Relaxed structures: Fm-3m BaF2(110) on Fm-3m KCl(110)

1 cell of BaF2(110) on 1 of KCl(110), with [1-10] along [1-10]; the film is strained by +1.4% and +1.4% in the plane and −1.1% along its normal. The learned potential PET-MAD placed the film on the substrate, for up to three pairs of terminations. DFT then relaxed up to 6 Å on each side of the interface, with the rest of the substrate held and the rest of the film rigid, and the same atoms of each slab alone.

The interface (9 Ba, 9 Cl, 18 F and 9 K atoms), relaxed in r2SCAN+rVV10:
45
Lattice="4.4126 0 0 0 6.2403 0 0 0 50.4" pbc="T T F"
Cl 0.008 3.118 6.6
K 4.409 6.239 6.654
Cl 2.205 0.002 8.738
K 2.211 3.123 8.729
K 0 0 10.972
Cl 0 3.12 10.972
Cl 2.206 0 13.178
K 2.206 3.12 13.178
K 0 0 15.384
Cl 0 3.12 15.384
Cl 2.206 0 17.59
K 2.206 3.12 17.59
Cl 0.006 3.134 19.729
K 4.381 0.014 19.862
K 2.225 3.147 21.878
Cl 2.123 0.029 22.157
Cl 0.038 3.161 23.934
K 4.232 0.043 24.431
F 3.973 1.602 26.636
Ba 1.801 3.168 26.621
F 3.974 4.735 26.635
Ba 3.967 0.05 28.733
F 1.76 1.618 28.719
F 1.76 4.723 28.718
F 3.961 1.632 30.9
Ba 1.755 3.171 30.905
F 3.961 4.711 30.9
Ba 3.961 0.051 33.053
F 1.753 1.596 33.053
F 1.756 4.747 33.053
F 3.962 1.627 35.206
Ba 1.755 3.171 35.206
F 3.96 4.716 35.205
Ba 3.961 0.051 37.358
F 1.753 1.596 37.357
F 1.756 4.747 37.358
F 3.961 1.62 39.53
Ba 1.753 3.171 39.497
F 3.96 4.722 39.53
F 1.753 1.609 41.671
F 1.756 4.735 41.67
Ba 3.959 0.052 41.756
Ba 1.753 3.171 43.697
F 3.964 1.743 43.783
F 3.961 4.596 43.773

The slab of Fm-3m KCl(110) alone (9 Cl and 9 K atoms), relaxed in r2SCAN+rVV10:
18
Lattice="4.4126 0 0 0 6.2403 0 0 0 30.72" pbc="T T F"
Cl 0.008 3.118 6.58
K 4.409 6.239 6.633
Cl 2.205 0.002 8.718
K 2.211 3.123 8.709
K 0 0 10.952
Cl 0 3.12 10.952
Cl 2.206 0 13.158
K 2.206 3.12 13.158
K 0 0 15.364
Cl 0 3.12 15.364
Cl 2.206 0 17.57
K 2.206 3.12 17.57
Cl 4.409 3.12 19.767
K 4.412 6.239 19.76
K 2.207 3.116 22.021
Cl 2.207 6.239 21.993
K 4.412 0.008 24.084
Cl 0.001 3.118 24.14

The strained slab of Fm-3m BaF2(110) alone (9 Ba and 18 F atoms), relaxed in r2SCAN+rVV10:
27
Lattice="4.4126 0 0 0 6.2403 0 0 0 30.24" pbc="T T F"
F 3.953 1.751 6.541
Ba 1.746 3.178 6.627
F 3.951 4.601 6.551
Ba 3.949 0.058 8.569
F 1.743 1.614 8.655
F 1.745 4.742 8.656
F 3.951 1.625 10.798
Ba 1.744 3.176 10.83
F 3.949 4.727 10.798
Ba 3.95 0.055 12.969
F 1.742 1.6 12.968
F 1.745 4.751 12.969
F 3.951 1.631 15.121
Ba 1.744 3.175 15.121
F 3.949 4.72 15.12
Ba 3.95 0.055 17.273
F 1.742 1.6 17.273
F 1.745 4.751 17.273
F 3.95 1.624 19.445
Ba 1.742 3.175 19.412
F 3.949 4.726 19.445
F 1.742 1.613 21.586
F 1.745 4.739 21.585
Ba 3.948 0.056 21.671
Ba 1.742 3.175 23.612
F 3.953 1.747 23.699
F 3.95 4.6 23.688
